Relaxed point defects in ZnBe3Te4 (P3m1)

Each is one defect in a periodic cell, named by the atoms that it adds and removes. Nearby atoms may have rearranged, and its site needn't be the most stable one. Unless it was free, the lattice is the bulk crystal's, which may come from another functional.

One Zn vacancy (Be27Te36Zn8), relaxed in r2SCAN+rVV10:
71
Lattice="-12.1501 0 0 6.0751 -10.5223 0 -18.2252 10.5223 13.4161" pbc="T T T"
Zn 0.001 -4.677 0.036
Zn -6.074 -1.17 0.019
Te -6.074 -8.185 2.492
Te -2.038 -8.191 2.61
Te 2.041 -8.191 2.61
Te -8.086 -4.686 2.61
Te -4.061 -4.687 2.61
Te 0.001 -4.677 2.629
Te -10.125 -1.154 2.61
Te -6.073 -1.17 2.623
Te -2.022 -1.154 2.61
Be -10.112 -5.853 3.398
Be -6.074 -5.935 3.403
Be -2.035 -5.853 3.399
Be -12.149 -2.326 3.399
Be -8.109 -2.345 3.403
Be -4.038 -2.345 3.402
Be -14.097 1.212 3.403
Be -10.2 1.212 3.403
Be -6.074 1.18 3.403
Te -10.119 -5.849 5.866
Te -6.074 -5.85 5.868
Te -2.028 -5.849 5.866
Te -12.149 -2.334 5.866
Te -8.101 -2.341 5.868
Te -4.045 -2.341 5.868
Te -14.171 1.17 5.868
Te -10.126 1.17 5.867
Te -6.073 1.172 5.868
Be -12.148 -4.678 6.667
Be -8.091 -4.683 6.68
Be -4.056 -4.683 6.68
Be -14.173 -1.161 6.68
Be -10.124 -1.161 6.68
Be -6.073 -1.17 6.669
Be -16.19 2.334 6.68
Be -12.149 2.337 6.667
Be -8.107 2.333 6.68
Te -18.224 -1.17 9.129
Te -14.174 -1.164 9.143
Te -10.124 -1.164 9.142
Te -20.254 2.335 9.142
Te -16.194 2.335 9.143
Te -12.149 2.337 9.105
Te -22.279 5.842 9.143
Te -18.224 5.845 9.129
Te -14.169 5.842 9.143
Be -16.2 -2.338 9.934
Be -12.149 -2.339 9.933
Be -8.098 -2.338 9.934
Be -18.224 1.167 9.934
Be -20.249 4.676 9.933
Be -16.199 4.676 9.933
Be -14.166 1.173 9.982
Be -10.131 1.173 9.982
Be -12.148 4.667 9.982
Te -18.224 1.179 12.379
Te -22.486 1.291 12.397
Te -13.961 1.291 12.397
Te -24.299 4.43 12.397
Te -20.253 4.673 12.374
Te -16.195 4.673 12.374
Te -26.333 8.178 12.379
Te -22.265 8.178 12.379
Te -18.224 8.188 12.374
Zn -20.336 2.303 13.412
Zn -16.112 2.303 13.412
Zn -26.251 5.787 13.412
Zn -22.347 5.787 13.412
Zn -28.362 9.445 13.412
Zn -20.235 9.445 13.412
